Relaxed structures from a DFT study of these cases:
- bis(cyclopentadienyl)dihydridomolybdenum adsorbed on a full inhibitor layer of acetylacetone (enol) (bound by Hacac + NH2* → C5H7O2* + NH3; 3.4 per nm²) on amorphous Si3N4 with 4.3 NH2 and 4.3 NH per nm²
- the reaction [C5H7O2]* + MoCp2H2 → H* + [C5H7O2]MoH(C5H5)2 (MoCp2H2 = bis(cyclopentadienyl)dihydridomolybdenum) at a full inhibitor layer of acetylacetone (enol) (bound by Hacac + NH2* → C5H7O2* + NH3; 3.4 per nm²) on amorphous Si3N4 with 4.3 NH2 and 4.3 NH per nm²
- the reaction N-H* + MoCp2H2 → N-MoH(C5H5)2* + H2 (MoCp2H2 = bis(cyclopentadienyl)dihydridomolybdenum) at a full inhibitor layer of acetylacetone (enol) (bound by Hacac + NH2* → C5H7O2* + NH3; 3.4 per nm²) on amorphous Si3N4 with 4.3 NH2 and 4.3 NH per nm²
- the reaction N-H* + MoCp2H2 → N-MoH2(C5H5)* + CpH (MoCp2H2 = bis(cyclopentadienyl)dihydridomolybdenum) at a full inhibitor layer of acetylacetone (enol) (bound by Hacac + NH2* → C5H7O2* + NH3; 3.4 per nm²) on amorphous Si3N4 with 4.3 NH2 and 4.3 NH per nm²
- bis(cyclopentadienyl)dihydridomolybdenum adsorbed on a full inhibitor layer of acetylacetone (enol) (bound by Hacac + NH2* → C5H7O2* + NH3; 3.4 per nm²), less one molecule per cell, on amorphous Si3N4 with 4.3 NH2 and 4.3 NH per nm²
- the reaction N-H* + MoCp2H2 → N-MoH2(C5H5)* + CpH (MoCp2H2 = bis(cyclopentadienyl)dihydridomolybdenum) at a full inhibitor layer of acetylacetone (enol) (bound by Hacac + NH2* → C5H7O2* + NH3; 3.4 per nm²), less one molecule per cell, on amorphous Si3N4 with 4.3 NH2 and 4.3 NH per nm²
- the reaction N-H* + MoCp2H2 → N-MoH(C5H5)2* + H2 (MoCp2H2 = bis(cyclopentadienyl)dihydridomolybdenum) at a full inhibitor layer of acetylacetone (enol) (bound by Hacac + NH2* → C5H7O2* + NH3; 3.4 per nm²), less one molecule per cell, on amorphous Si3N4 with 4.3 NH2 and 4.3 NH per nm²
- the reaction [C5H7O2]* + MoCp2H2 → H* + [C5H7O2]MoH(C5H5)2 (MoCp2H2 = bis(cyclopentadienyl)dihydridomolybdenum) at a full inhibitor layer of acetylacetone (enol) (bound by Hacac + NH2* → C5H7O2* + NH3; 3.4 per nm²), less one molecule per cell, on amorphous Si3N4 with 4.3 NH2 and 4.3 NH per nm²

They can include metastable forms and reference structures, such as a clean host or a free molecule. Learned potentials proposed many of the starting structures, and made any amorphous part.

A slab (C10H37N43O4Si31), relaxed in r2SCAN+rVV10 with the first 39 atoms held:
125
Lattice="10.7284 0 0 0.5929 10.8538 0 0 0 30" pbc="T T F"
H 2.188 4.547 6
H 5.754 2.33 6.18
H 10.494 4.261 6.169
H 3.997 7.335 6.398
H 6.981 8.052 6.417
H 3.483 2.948 6.589
H 6.258 10.457 6.727
H 5.228 4.859 6.786
Si 1.007 4.577 6.898
H 1.956 8.568 7.009
H 10.335 1.802 7.178
N 3.734 6.919 7.282
Si 5.192 1.868 7.478
N 3.711 2.662 7.536
N 8.811 6.255 7.483
H 2.967 10.382 7.474
N 5.474 0.144 7.553
H 8.732 0.884 7.606
H 11.187 8.916 7.608
N 0.959 6.191 7.706
Si 7.428 7.49 7.714
N 8.138 0.096 7.828
Si 4.791 5.75 7.882
Si 2.231 7.385 7.867
N 10.335 8.554 8.019
N 1.193 3.546 8.275
Si 10.277 6.88 8.401
N 3.258 10.443 8.433
Si 10.619 2.415 8.501
N 6.178 6.616 8.522
Si 6.697 0.455 8.707
N 6.376 2.136 8.839
Si 2.889 3.427 8.774
Si 9.291 9.658 8.783
Si 8.696 4.95 8.914
N 7.897 8.588 8.904
N 9.094 3.269 8.985
N 3.942 4.813 9.137
N 2.371 7.853 9.543
N 0.55 1.138 9.545
Si 2.267 0.796 9.614
Si 3.49 9.262 9.631
Si 7.498 3.026 9.845
N 9.783 5.976 9.793
N 7.275 4.74 9.895
N 3.074 2.267 10.002
N 4.983 8.622 10.002
Si 6.641 8.923 10.037
Si 6.424 6.197 10.217
N 7.107 10.533 10.337
N 9.653 10.539 10.296
Si 3.937 5.088 10.828
N 3.428 10.561 10.808
Si 10.537 0.269 10.878
Si 1.969 7.077 11.106
N 7.038 7.59 11.101
N 2.316 5.346 11.314
N 5.015 6.285 11.255
N 7.791 2.457 11.464
Si 10.018 5.763 11.451
Si 8.439 10.358 11.495
Si 3.669 2.448 11.621
N 4.655 3.786 11.598
Si 4.713 7.95 11.625
N 0.979 9.685 11.591
N 0.386 7.053 11.748
N 10.497 4.121 11.802
N 3.043 7.997 12.144
N 4.742 1.265 12.234
N 10.496 1.358 12.237
Si 9.433 2.756 12.295
Si 1.42 4.229 12.318
N 8.984 8.873 12.31
Si 4.374 10.711 12.267
Si 10.653 8.582 12.405
H 5.127 3.983 12.478
N 8.702 6.029 12.539
Si 7.957 7.54 12.511
Si 6.462 1.75 12.552
N 2.225 2.722 12.583
N 5.256 9.282 12.593
Si 2.143 9.374 12.837
N 7.396 0.369 12.894
Si 1.264 1.402 13.23
N 2.935 10.842 13.319
H 8.899 5.616 13.445
H 5.838 9.293 13.42
H 7.799 10.646 13.707
N 6.213 2.85 13.844
H 3.719 5.877 13.763
O 1.179 4.9 13.854
N 0.867 8.798 13.862
N 9.099 3.082 13.955
O 7.177 7.837 13.956
H 6.318 5.323 14.125
H 7.084 3.215 14.222
H 9.68 3.779 14.41
H 9.017 2.264 14.544
H 3.703 4.271 14.491
H 1.004 8.052 14.53
H 0.84 1.738 14.603
H 5.61 2.486 14.571
C 3.406 5.312 14.647
C 1.934 5.411 14.803
C 6.55 7.258 14.974
C 6.643 5.784 15.061
H 7.687 5.503 15.222
O 6.313 10.228 15.161
O 9.798 5.706 15.399
H 3.915 5.718 15.515
H 6.047 5.39 15.88
C 1.366 6.032 15.88
C 5.874 8.008 15.891
C 5.749 9.452 15.934
C 10.679 6.228 16.088
H 2.044 6.46 16.607
H 5.379 7.455 16.68
H 3.816 9.651 16.828
H 10.51 8.201 16.875
H 4.264 0.226 16.999
C 4.839 9.993 17.011
C 10.295 7.178 17.2
H 9.231 7.096 17.411
H 5.133 9.621 17.995
H 10.88 6.995 18.103

A molecule (C15H18MoO2), relaxed in r2SCAN+rVV10:
36
C15H18MoO2
C 0.001 -3.435 0.178
C -1.279 -3.504 -0.63
O -1.668 -4.593 -1.046
C -2.046 -2.303 -0.902
C -1.763 -1.008 -0.552
C -2.715 0.086 -0.946
O -0.695 -0.699 0.14
H 0.73 -2.777 -0.3
H 0.404 -4.441 0.272
H -0.186 -3.002 1.162
H -2.966 -2.485 -1.443
H -2.263 0.744 -1.692
H -3.637 -0.324 -1.352
H -2.946 0.711 -0.08
Mo 0.546 0.973 0.226
C 0.606 2.743 1.621
C -0.677 2.15 1.834
C -0.482 0.859 2.366
C 0.9 0.599 2.484
C 1.582 1.782 2.035
H 0.789 3.751 1.287
H -1.627 2.613 1.627
H -1.263 0.135 2.536
H 1.35 -0.299 2.875
H 2.645 1.941 2.073
C 2.25 -0.196 -0.838
C 1.186 -0.168 -1.763
C 0.868 1.171 -2.074
C 1.758 2.023 -1.349
C 2.619 1.171 -0.588
H 2.716 -1.076 -0.428
H 0.62 -1.028 -2.091
H 0.094 1.495 -2.75
H 1.813 3.096 -1.43
H 3.455 1.493 0.009
H -0.716 1.801 -0.471

A molecule (C15H18MoO2), relaxed in r2SCAN+rVV10:
36
C15H18MoO2
C 2.066 -3.235 1.312
C 1.031 -2.14 1.116
O 1.313 -0.989 1.464
C -0.215 -2.545 0.531
C -1.289 -1.76 0.144
C -2.581 -2.451 -0.222
O -1.38 -0.483 0.024
H 2.707 -2.984 2.156
H 2.694 -3.29 0.418
H 1.619 -4.219 1.458
H -0.373 -3.613 0.449
H -2.851 -2.204 -1.251
H -2.527 -3.532 -0.109
H -3.381 -2.063 0.413
Mo -0.225 1.266 -0.353
C -0.724 3.276 0.49
C -1.618 2.335 1.105
C -0.846 1.473 1.93
C 0.504 1.826 1.832
C 0.589 2.944 0.942
H -1.006 4.114 -0.126
H -2.686 2.302 0.977
H -1.217 0.6 2.442
H 1.325 1.291 2.276
H 1.491 3.479 0.699
C 0.729 -0.279 -1.9
C -0.064 0.692 -2.565
C 0.519 1.983 -2.325
C 1.655 1.764 -1.483
C 1.777 0.36 -1.226
H 0.498 -1.331 -1.819
H -0.932 0.495 -3.171
H 0.208 2.914 -2.769
H 2.35 2.517 -1.153
H 2.497 -0.112 -0.578
H -1.656 1.596 -1.125

A molecule (C15H18MoO2), relaxed in r2SCAN+rVV10:
36
C15H18MoO2
C -3.471 0.761 -0.168
C -2.177 -0.015 -0.083
O -1.182 0.668 -0.53
C -2.215 -1.293 0.447
C -1.191 -2.299 0.453
C -1.525 -3.571 1.215
O -0.097 -2.206 -0.112
H -3.38 1.688 0.403
H -4.327 0.193 0.191
H -3.642 1.049 -1.207
H -3.176 -1.6 0.844
H -1.509 -3.373 2.291
H -2.527 -3.931 0.974
H -0.79 -4.339 0.986
Mo 0.922 0.913 -0.318
C 1.997 1.983 1.311
C 0.613 1.968 1.695
C 0.242 0.622 1.95
C 1.34 -0.216 1.713
C 2.435 0.62 1.318
H 2.601 2.86 1.143
H -0.023 2.83 1.799
H -0.757 0.277 2.17
H 1.34 -1.292 1.758
H 3.438 0.279 1.128
C 1.742 -0.694 -1.856
C 0.674 -0.039 -2.48
C 0.959 1.351 -2.558
C 2.258 1.57 -1.986
C 2.728 0.296 -1.548
H 1.763 -1.735 -1.582
H -0.267 -0.5 -2.731
H 0.322 2.106 -2.986
H 2.798 2.502 -1.97
H 3.691 0.099 -1.106
H 0.392 2.466 -0.568
